Relaxed point defects in La2MgSi2 (Immm)

Each is one defect in a periodic cell, named by the atoms that it adds and removes. Nearby atoms may have rearranged, and its site needn't be the most stable one. Unless it was free, the lattice is the bulk crystal's, which may come from another functional.

One La vacancy (La23Mg12Si24, net moment 15.9 μB), relaxed in r2SCAN:
59
Lattice="-9.427 6.0577 0 -18.854 0 0 -37.7079 0 13.2579" pbc="T T T"
Mg -18.851 0.037 0
Si -14.019 1.182 0
Si -4.665 1.238 0
La -20.629 3.029 0
La -11.313 3.029 0
La -7.457 3.029 0
Si -23.519 4.82 0
Si -14.019 4.876 0
Mg -18.851 6.021 0
La -16.091 0.09 2.145
Mg -14.139 3.029 2.119
La -16.091 5.967 2.145
La -12.165 0.003 2.217
Si -9.387 1.807 2.213
Mg -23.541 3.029 2.185
Si -28.241 4.25 2.213
La -31.019 6.055 2.217
Si -18.886 1.804 2.285
Si -18.886 4.254 2.285
Mg -18.84 0.004 4.425
Si -33.001 1.242 4.39
Si -23.592 1.202 4.39
La -35.776 3.029 4.442
La -30.211 3.029 4.419
La -26.314 3.029 4.407
La -20.828 3.029 4.445
Si -33.001 4.815 4.39
Si -23.592 4.856 4.39
Mg -37.694 6.053 4.425
La -34.932 0.01 6.629
La -31.066 0.003 6.629
Si -37.713 1.805 6.629
Si -28.271 1.807 6.629
Mg -32.991 3.029 6.629
Mg -23.588 3.029 6.629
Si -37.713 4.253 6.629
Si -28.271 4.251 6.629
La -34.932 6.048 6.629
La -31.066 6.055 6.629
Mg -37.694 0.004 8.832
La -39.681 3.029 8.813
La -35.776 3.029 8.816
La -30.211 3.029 8.839
Mg -37.694 6.053 8.832
Si -42.446 1.202 8.867
Si -33.001 1.242 8.868
La -45.168 3.029 8.851
Si -33.001 4.815 8.868
Si -42.446 4.856 8.867
La -49.873 0.003 11.04
Si -47.095 1.807 11.045
Si -37.74 1.804 10.973
Si -56.594 4.254 10.973
Si -47.095 4.25 11.045
La -49.873 6.055 11.04
La -34.945 0.09 11.113
Mg -51.847 3.029 11.139
Mg -42.395 3.029 11.073
La -53.799 5.967 11.113

One Mg vacancy (La24Mg11Si24, net moment 16.4 μB), relaxed in r2SCAN:
59
Lattice="-9.427 6.0577 0 -18.854 0 0 -37.7079 0 13.2579" pbc="T T T"
Mg -9.427 0 0
Si -14.208 1.22 0
Si -4.646 1.22 0
La -11.341 3.003 0
La -7.513 3.003 0
La -20.768 3.054 0
La -16.94 3.054 0
Si -23.635 4.838 0
Si -14.073 4.838 0
La -21.529 0 2.196
La -16.179 0 2.196
La -12.226 0 2.201
La -6.628 0 2.201
Si -9.427 1.77 2.235
Si -18.854 1.863 2.222
Mg -23.567 3.029 2.202
Mg -14.14 3.029 2.202
Si -28.281 4.195 2.222
Si -18.854 4.288 2.235
Mg -28.281 0 4.419
Mg -18.854 0 4.429
Si -33.026 1.217 4.404
Si -23.535 1.217 4.404
La -35.761 3.047 4.422
La -30.228 3.01 4.422
La -26.334 3.01 4.422
La -20.801 3.047 4.422
Si -32.962 4.841 4.404
Si -23.599 4.841 4.404
La -34.955 0 6.629
La -31.071 0 6.629
La -25.49 0 6.629
La -21.607 0 6.629
Si -37.708 1.818 6.629
Si -28.281 1.793 6.629
Mg -32.994 3.029 6.629
Mg -23.567 3.029 6.629
Si -28.281 4.239 6.629
Si -37.708 4.264 6.629
Mg -37.708 0 8.829
Mg -28.281 0 8.839
La -45.188 3.01 8.836
La -39.655 3.047 8.836
La -35.761 3.047 8.836
La -30.228 3.01 8.836
Si -42.389 1.217 8.854
Si -33.026 1.217 8.854
Si -42.453 4.841 8.854
Si -32.962 4.841 8.854
Si -47.135 1.77 11.023
Si -37.708 1.863 11.036
Si -47.135 4.195 11.036
Si -56.562 4.288 11.023
La -49.934 0 11.057
La -44.336 0 11.057
La -40.383 0 11.062
La -35.033 0 11.062
Mg -51.848 3.029 11.056
Mg -42.421 3.029 11.056

One Si vacancy (La24Mg12Si23, net moment 16.3 μB), relaxed in r2SCAN:
59
Lattice="-9.427 6.0577 0 -18.854 0 0 -37.7079 0 13.2579" pbc="T T T"
Mg -9.427 0.016 0.016
Si -14.145 1.225 0.004
Si -4.709 1.225 0.004
La -20.779 3.042 0.005
La -16.929 3.042 0.005
La -11.376 3.026 0.004
La -7.478 3.026 0.004
Si -23.562 4.834 0.01
Si -14.146 4.834 0.01
La -21.638 0.009 2.21
La -16.07 0.009 2.21
La -12.184 0 2.21
La -6.67 0 2.21
Si -9.427 1.827 2.21
Mg -23.56 3.03 2.21
Mg -14.148 3.03 2.21
Si -28.281 4.29 2.21
Si -18.854 4.285 2.21
Mg -28.281 0.016 4.403
Si -32.999 1.225 4.415
Si -23.563 1.225 4.415
La -35.783 3.042 4.414
La -30.23 3.026 4.416
La -26.332 3.026 4.416
La -20.779 3.042 4.414
Si -33 4.834 4.409
Si -23.562 4.834 4.409
Mg -28.281 5.965 4.476
La -34.942 0.007 6.621
La -31.049 0.002 6.625
La -25.513 0.002 6.625
La -21.62 0.007 6.621
Si -37.708 1.818 6.623
Si -28.281 1.801 6.625
Mg -42.413 3.032 6.625
Mg -33.003 3.032 6.625
Si -28.281 4.243 6.635
Si -37.708 4.256 6.617
Mg -28.281 0.009 8.839
Si -42.417 1.224 8.839
Si -32.999 1.224 8.839
La -45.186 3.028 8.839
La -39.654 3.036 8.839
La -35.762 3.036 8.839
La -30.23 3.028 8.839
Si -42.422 4.838 8.839
Si -32.994 4.838 8.839
Mg -47.135 6.05 8.839
Si -47.135 4.243 11.042
La -49.902 0.002 11.052
La -44.367 0.002 11.052
La -40.474 0.007 11.056
La -34.942 0.007 11.056
Si -47.135 1.801 11.052
Si -37.708 1.818 11.054
Mg -51.857 3.032 11.052
Mg -42.413 3.032 11.052
Si -56.562 4.256 11.06
Mg -47.135 5.965 13.201
